Relaxed surfaces of HfSn4O10 (Cmmm)

Miller indices refer to the conventional cell with roughly a = 6.8 Å, b = 33.8 Å, c = 3.2 Å. A slab's termination, or an adsorbate's site, needn't be the most stable one. Unless it was free, the lattice is the bulk crystal's, which may come from another functional.

A (010) slab (2 Hf, 20 O and 8 Sn atoms), relaxed in r2SCAN:
30
Lattice="3.2033 0 0 0 6.7578 0 0 0 31.1312" pbc="T T F"
O 0 0 7.457
Sn 1.602 0 8.622
O 1.602 2.127 8.641
O 1.602 4.631 8.641
Sn 0 3.379 8.894
O 0 0 10.078
O 0 3.379 10.883
Sn 0 0 12.121
O 1.602 1.328 12.171
Sn 1.602 3.379 12.21
O 1.602 5.43 12.171
O 0 3.379 13.489
O 0 0 14.219
Hf 1.602 0 15.566
O 1.602 2.07 15.566
Hf 0 3.379 15.566
O 1.602 4.688 15.566
O 0 0 16.912
O 0 3.379 17.642
Sn 1.602 3.379 18.921
Sn 0 0 19.01
O 1.602 1.328 18.96
O 1.602 5.43 18.96
O 0 3.379 20.248
O 0 0 21.053
Sn 0 3.379 22.237
Sn 1.602 0 22.509
O 1.602 2.127 22.49
O 1.602 4.631 22.49
O 0 0 23.674

A (100) slab (8 Hf, 80 O and 32 Sn atoms), relaxed in r2SCAN:
120
Lattice="3.2033 0 0 0 33.7951 0 0 0 27.7628" pbc="T T F"
O 1.602 3.448 7.396
O 1.602 10.157 7.444
O 1.602 16.898 7.362
O 1.602 23.638 7.444
O 1.602 30.347 7.396
Hf 0 16.898 8.486
O 0 1.265 8.64
Sn 0 3.374 8.555
Sn 0 10.127 8.607
Sn 0 23.669 8.607
Sn 0 30.421 8.555
O 0 32.53 8.64
O 0 5.507 8.721
O 0 8.011 8.696
O 0 12.257 8.73
O 0 14.766 8.684
O 0 19.029 8.684
O 0 21.538 8.73
O 0 25.784 8.696
O 0 28.288 8.721
Hf 1.602 0 8.96
Sn 1.602 6.75 8.986
Sn 1.602 13.499 9.007
Sn 1.602 20.296 9.007
Sn 1.602 27.045 8.986
O 1.602 3.373 10.02
O 1.602 16.898 10.015
O 1.602 30.422 10.02
O 1.602 10.137 10.06
O 1.602 23.658 10.06
O 1.602 0 10.903
O 1.602 6.784 10.978
O 1.602 13.528 10.993
O 1.602 20.268 10.993
O 1.602 27.011 10.978
Sn 1.602 3.404 12.037
Hf 1.602 16.898 12.004
Sn 1.602 30.391 12.037
Sn 1.602 10.141 12.083
Sn 1.602 23.654 12.083
O 0 2.073 12.15
O 0 4.725 12.16
O 0 8.824 12.19
O 0 11.467 12.183
O 0 15.563 12.184
O 0 18.232 12.184
O 0 22.328 12.183
O 0 24.971 12.19
O 0 29.07 12.16
O 0 31.722 12.15
Hf 0 0 12.333
Sn 0 6.772 12.318
Sn 0 27.023 12.318
Sn 0 13.514 12.351
Sn 0 20.281 12.351
O 1.602 0 13.567
O 1.602 6.76 13.592
O 1.602 13.513 13.621
O 1.602 20.282 13.621
O 1.602 27.035 13.592
O 1.602 3.385 14.142
O 1.602 30.41 14.142
O 1.602 10.138 14.171
O 1.602 16.898 14.196
O 1.602 23.657 14.171
Sn 0 3.383 15.412
Sn 0 10.126 15.445
Hf 0 16.898 15.43
Sn 0 23.669 15.445
Sn 0 30.412 15.412
O 0 1.334 15.579
O 0 5.43 15.579
O 0 8.073 15.573
O 0 12.173 15.603
O 0 14.824 15.613
O 0 18.971 15.613
O 0 21.622 15.603
O 0 25.722 15.573
O 0 28.365 15.579
O 0 32.461 15.579
Sn 1.602 6.756 15.68
Sn 1.602 13.494 15.726
Sn 1.602 20.301 15.726
Sn 1.602 27.039 15.68
Hf 1.602 0 15.759
O 1.602 3.37 16.77
O 1.602 10.113 16.785
O 1.602 23.682 16.785
O 1.602 30.425 16.77
O 1.602 16.898 16.86
O 1.602 0 17.748
O 1.602 6.76 17.703
O 1.602 13.524 17.742
O 1.602 20.271 17.742
O 1.602 27.035 17.703
Sn 1.602 3.399 18.756
Sn 1.602 10.147 18.777
Hf 1.602 16.898 18.803
Sn 1.602 23.648 18.777
Sn 1.602 30.396 18.756
O 0 4.641 19.033
O 0 11.391 19.042
O 0 22.404 19.042
O 0 29.154 19.033
O 0 2.132 19.079
O 0 8.887 19.067
O 0 15.632 19.122
O 0 18.163 19.122
O 0 24.908 19.067
O 0 31.663 19.079
Sn 0 6.771 19.156
Sn 0 13.524 19.208
Sn 0 20.272 19.208
Sn 0 27.024 19.156
Hf 0 0 19.277
O 1.602 6.741 20.319
O 1.602 27.054 20.319
O 1.602 0 20.401
O 1.602 13.449 20.367
O 1.602 20.346 20.367

A (150) slab (6 Hf, 60 O and 24 Sn atoms), relaxed in r2SCAN with the first 40 atoms held:
90
Lattice="3.2033 0 0 0 23.8945 0 0 0 28.8314" pbc="T T F"
O 1.602 0.924 11.763
O 1.602 5.714 11.752
O 1.602 10.488 11.755
O 1.602 15.253 11.769
O 1.602 20.029 11.774
O 0 3.326 12.282
O 0 8.109 12.279
O 0 12.866 12.3
O 0 17.645 12.3
O 0 22.411 12.313
Hf 1.602 2.385 13.224
Sn 1.602 7.185 13.202
Sn 1.602 11.943 13.223
Sn 1.602 16.721 13.225
Sn 1.602 21.479 13.246
O 0 6.253 14.134
O 0 11.019 14.147
O 0 15.797 14.148
O 0 1.443 14.165
O 0 20.555 14.169
O 1.602 3.846 14.685
O 1.602 8.635 14.674
O 1.602 13.411 14.678
O 1.602 18.176 14.693
O 1.602 22.95 14.695
Hf 0 4.774 15.613
Sn 0 9.561 15.605
Sn 0 14.342 15.603
Sn 0 19.1 15.623
Sn 0 23.881 15.622
O 1.602 5.702 16.541
O 1.602 10.492 16.531
O 1.602 15.266 16.534
O 1.602 20.031 16.548
O 1.602 0.913 16.552
O 0 3.294 17.092
O 0 8.104 17.061
O 0 12.887 17.058
O 0 17.644 17.079
O 0 22.423 17.079
O 0 3.085 7.369
O 0 7.832 7.394
O 0 12.621 7.403
O 0 17.384 7.421
O 0 22.121 7.427
Sn 1.602 2.49 8.405
Sn 1.602 7.24 8.432
Sn 1.602 12.02 8.437
Hf 1.602 21.559 8.43
Sn 1.602 16.776 8.454
O 0 1.371 9.293
O 0 6.129 9.297
O 0 10.904 9.292
O 0 15.65 9.297
O 0 20.397 9.302
O 1.602 3.82 9.929
O 1.602 8.598 9.934
O 1.602 22.925 9.889
O 1.602 13.355 9.958
O 1.602 18.096 9.98
Hf 0 0 10.835
Sn 0 4.788 10.833
Sn 0 9.567 10.829
Sn 0 14.329 10.847
Sn 0 19.099 10.838
Sn 1.602 2.36 18.018
Hf 1.602 7.188 18.036
Sn 1.602 11.965 17.961
Sn 1.602 16.718 17.994
Sn 1.602 21.492 17.996
O 0 1.389 18.914
O 0 6.18 18.917
O 0 10.997 18.891
O 0 15.745 18.887
O 0 20.519 18.889
O 1.602 13.284 19.51
O 1.602 18.051 19.535
O 1.602 22.819 19.541
O 1.602 3.704 19.551
O 1.602 8.509 19.579
Sn 0 0.03 20.413
Sn 0 4.816 20.411
Hf 0 9.709 20.418
Sn 0 14.389 20.387
Sn 0 19.168 20.394
O 1.602 10.327 21.39
O 1.602 14.972 21.427
O 1.602 19.762 21.431
O 1.602 0.616 21.455
O 1.602 5.409 21.454

A (110) slab (4 Hf, 40 O and 16 Sn atoms), relaxed in r2SCAN with the first 27 atoms held:
60
Lattice="3.2033 0 0 0 17.2321 0 0 0 29.5069" pbc="T T F"
O 0 7.274 11.842
Sn 1.602 5.994 12.098
O 0 4.701 12.356
O 1.602 9.545 12.726
Hf 0 2.65 12.767
O 1.602 12.987 12.807
O 0 0.599 13.177
Sn 1.602 16.538 13.435
O 0 15.258 13.691
O 1.602 2.908 14.054
O 1.602 6.384 14.127
Sn 0 13.24 14.095
O 0 11.222 14.498
Sn 1.602 9.942 14.754
O 0 8.66 15.011
Sn 0 6.639 15.415
O 1.602 13.502 15.38
O 1.602 16.959 15.458
O 0 4.618 15.819
Hf 1.602 3.313 16.08
O 0 2.007 16.341
O 1.602 6.899 16.702
Sn 0 17.219 16.745
O 1.602 10.356 16.779
O 0 15.198 17.149
Sn 1.602 13.916 17.405
O 0 12.636 17.661
O 1.602 5.609 7.535
Sn 0 5.368 8.698
O 1.602 15.72 8.819
O 0 3.292 8.862
O 0 0.823 9.5
Hf 1.602 2.075 9.478
Sn 0 15.921 9.97
O 1.602 5.472 10.097
O 1.602 9.055 10.146
O 0 13.836 10.384
O 0 11.366 10.844
Sn 1.602 12.627 10.845
Sn 0 9.263 11.318
O 1.602 2.433 11.396
O 1.602 16.221 11.394
O 1.602 0.252 18.025
O 1.602 3.738 18.082
Sn 0 10.651 18.053
O 0 8.604 18.574
Sn 1.602 7.298 18.651
O 0 6.145 19.167
O 1.602 10.804 19.33
O 1.602 14.321 19.407
Hf 0 3.986 19.576
Sn 1.602 0.574 20
O 0 1.893 19.983
O 0 16.647 20.458
O 1.602 4.249 20.673
Sn 0 14.499 20.859
O 0 12.448 21.219
Sn 1.602 11.097 21.359
O 0 9.968 21.824
O 1.602 14.815 21.986
